Relaxed structures: P63/mmc V2AlC(0001) on P63/mmc Co(0001)

3 cells of V2AlC(0001) on 4 of Co(0001), with [01-10] along [11-20]; the film is strained by −1.1% and −1.1% in the plane and +0.6% along its normal. The learned potential PET-MAD placed the film on the substrate, for up to three pairs of terminations. DFT then relaxed up to 6 Å on each side of the interface, with the rest of the substrate held and the rest of the film rigid, and the same atoms of each slab alone.

The interface (6 Al, 6 C, 24 Co and 12 V atoms), relaxed in r2SCAN+rVV10:
48
Lattice="4.9325 0 0 -2.4663 4.2717 0 0 0 38.4" pbc="T T F"
Co 0 1.424 7.636
Co 2.466 1.424 7.636
Co -1.233 3.56 7.636
Co 1.233 3.56 7.636
Co 1.233 0.712 9.637
Co 3.699 0.712 9.637
Co 0 2.848 9.637
Co 2.466 2.848 9.637
Co 0 1.424 11.639
Co 2.466 1.424 11.639
Co -1.233 3.56 11.639
Co 1.233 3.56 11.639
Co 1.239 0.703 13.598
Co 3.706 0.714 13.597
Co 0.001 2.844 13.595
Co 2.46 2.844 13.597
Co -1.26 3.529 15.645
Co 1.206 3.588 15.648
Co 0.026 1.42 15.651
Co 2.462 1.422 15.651
Co 1.28 0.621 17.621
Co 3.738 0.798 17.627
Co -0.015 2.842 17.63
Co 2.348 2.841 17.615
V 0.748 1.43 19.764
V 3.292 2.807 19.762
V 0.753 4.204 19.761
C 2.417 1.39 20.876
C 2.42 4.236 20.875
C -0.046 2.814 20.95
V 4.057 1.377 22.04
V 1.61 2.814 22.036
V -0.876 4.248 22.036
Al 0.774 1.387 24.2
Al 3.24 2.811 24.2
Al 0.774 4.235 24.2
V 4.062 1.388 26.356
V 1.596 2.812 26.356
V -0.87 4.236 26.356
C 2.418 1.388 27.502
C -0.048 2.812 27.502
C 2.418 4.236 27.502
V 0.776 1.388 28.635
V 3.242 2.811 28.635
V 0.776 4.235 28.635
Al 4.07 1.391 30.845
Al 1.604 2.815 30.845
Al -0.863 4.239 30.845

The strained slab of P63/mmc V2AlC(0001) alone (6 Al, 6 C and 12 V atoms), relaxed in r2SCAN+rVV10:
24
Lattice="4.9325 0 0 -2.4663 4.2717 0 0 0 25.6" pbc="T T F"
V 0.767 1.383 7.277
V 3.233 2.807 7.277
V 0.767 4.231 7.277
C 2.414 1.388 8.336
C -0.052 2.812 8.336
C 2.414 4.236 8.337
V 4.061 1.394 9.498
V 1.595 2.818 9.498
V -0.871 4.242 9.498
Al 0.77 1.388 11.675
Al 3.237 2.812 11.675
Al 0.77 4.235 11.675
V 4.059 1.388 13.831
V 1.592 2.812 13.831
V -0.874 4.236 13.831
C 2.414 1.389 14.977
C -0.052 2.812 14.977
C 2.414 4.236 14.977
V 0.772 1.388 16.11
V 3.238 2.812 16.11
V 0.772 4.235 16.11
Al 4.066 1.391 18.32
Al 1.6 2.815 18.32
Al -0.866 4.239 18.32

The interface (6 Al, 6 C, 24 Co and 12 V atoms), relaxed in r2SCAN+rVV10:
48
Lattice="4.9325 0 0 -2.4663 4.2717 0 0 0 38.4" pbc="T T F"
Co 0 1.424 7.685
Co 2.466 1.424 7.685
Co -1.233 3.56 7.685
Co 1.233 3.56 7.685
Co 1.233 0.712 9.686
Co 3.699 0.712 9.686
Co 0 2.848 9.686
Co 2.466 2.848 9.686
Co 0 1.424 11.688
Co 2.466 1.424 11.688
Co -1.233 3.56 11.688
Co 1.233 3.56 11.688
Co 1.234 0.703 13.647
Co 3.699 0.715 13.645
Co 0.013 2.848 13.647
Co 2.472 2.844 13.638
Co -0.011 1.432 15.691
Co 2.424 1.426 15.712
Co -1.221 3.527 15.702
Co 1.262 3.594 15.704
Co 1.159 0.638 17.627
Co 0.097 2.856 17.628
Co 3.655 0.787 17.656
Co 2.479 2.831 17.739
Al 1.748 1.378 19.801
Al -0.832 2.748 19.801
Al 1.718 4.13 19.797
V 0.06 1.327 21.945
V 0.057 4.174 21.945
V 2.521 2.755 21.967
C 3.347 1.329 23.078
C 0.877 2.754 23.082
C -1.585 4.181 23.081
V 1.702 1.332 24.218
V -0.763 2.756 24.219
V 1.702 4.181 24.219
Al 0.058 1.332 26.381
Al 2.524 2.756 26.381
Al 0.058 4.18 26.381
V 1.703 1.333 28.542
V -0.764 2.757 28.542
V 1.703 4.181 28.542
C 3.345 1.334 29.693
C 0.879 2.758 29.693
C -1.588 4.181 29.693
V 0.054 1.33 30.776
V 2.521 2.754 30.776
V 0.054 4.178 30.776

The strained slab of P63/mmc V2AlC(0001) alone (6 Al, 6 C and 12 V atoms), relaxed in r2SCAN+rVV10:
24
Lattice="4.9325 0 0 -2.4663 4.2717 0 0 0 25.6" pbc="T T F"
Al 1.703 1.337 7.338
Al -0.763 2.76 7.338
Al 1.703 4.184 7.338
V 0.056 1.331 9.493
V 2.522 2.755 9.493
V 0.056 4.179 9.493
C 3.345 1.333 10.632
C 0.879 2.757 10.632
C -1.588 4.181 10.632
V 1.702 1.335 11.768
V -0.764 2.759 11.768
V 1.702 4.183 11.768
Al 0.055 1.33 13.925
Al 2.522 2.754 13.925
Al 0.055 4.178 13.925
V 1.7 1.331 16.086
V -0.767 2.755 16.086
V 1.7 4.179 16.086
C 3.342 1.332 17.237
C 0.876 2.756 17.237
C -1.591 4.179 17.237
V 0.051 1.328 18.32
V 2.518 2.752 18.32
V 0.051 4.176 18.32
